Relaxed structures: R-3m PdCoO2(01-12) on P6/mmm HfB2(10-11)

3 cells of PdCoO2(01-12) on 4 of HfB2(10-11), with [01-1-1] along [1-210]; the film is strained by +4.3% and +2.2% in the plane and −2.5% along its normal. The learned potential PET-MAD placed the film on the substrate, for up to three pairs of terminations. DFT then relaxed up to 6 Å on each side of the interface, with the rest of the substrate held and the rest of the film rigid, and the same atoms of each slab alone.

The strained slab of R-3m PdCoO2(01-12) alone (15 Co, 30 O and 15 Pd atoms), relaxed in r2SCAN+rVV10:
60
Lattice="-6.2656 0 0 0 -8.8179 0 0 0 23.04" pbc="T T F"
O -0.053 -6.766 6.519
O -0.053 -3.827 6.518
O -0.053 -0.888 6.518
Co -5.255 -8.236 6.987
Pd -1.969 -6.767 7.022
Co -5.255 -5.296 6.987
Pd -1.969 -3.827 7.022
Co -5.255 -2.357 6.987
Pd -1.969 -0.888 7.022
O -4.013 -6.766 7.366
O -4.013 -3.827 7.366
O -4.013 -0.888 7.366
O -5.574 -8.236 8.788
O -5.574 -5.296 8.788
O -5.574 -2.357 8.788
Co -4.414 -6.766 9.219
Co -4.414 -3.826 9.219
Co -4.414 -0.887 9.219
Pd -1.281 -8.236 9.259
Pd -1.281 -5.297 9.259
Pd -1.281 -2.357 9.259
O -3.258 -8.235 9.692
O -3.258 -5.296 9.692
O -3.258 -2.357 9.692
O -4.857 -6.766 11.057
O -4.857 -3.826 11.057
O -4.857 -0.887 11.057
Co -3.702 -8.234 11.521
Pd -0.572 -6.768 11.52
Co -3.702 -5.295 11.521
Pd -0.572 -3.829 11.52
Co -3.702 -2.356 11.521
Pd -0.572 -0.889 11.52
O -2.552 -6.766 11.991
O -2.552 -3.827 11.991
O -2.552 -0.887 11.991
O -4.149 -8.232 13.348
O -4.149 -5.293 13.348
O -4.149 -2.354 13.348
Pd -6.129 -8.232 13.783
Co -2.998 -6.763 13.825
Pd -6.129 -5.293 13.783
Co -2.998 -3.824 13.825
Pd -6.129 -2.353 13.783
Co -2.998 -0.885 13.825
O -1.843 -8.233 14.259
O -1.843 -5.293 14.259
O -1.843 -2.354 14.259
O -3.401 -6.762 15.698
O -3.401 -3.822 15.698
O -3.401 -0.883 15.698
Pd -5.449 -6.76 16.016
Pd -5.449 -3.821 16.016
Pd -5.449 -0.881 16.016
Co -2.158 -8.231 16.059
Co -2.158 -5.292 16.059
Co -2.158 -2.353 16.059
O -1.096 -6.762 16.519
O -1.096 -3.823 16.519
O -1.096 -0.883 16.519
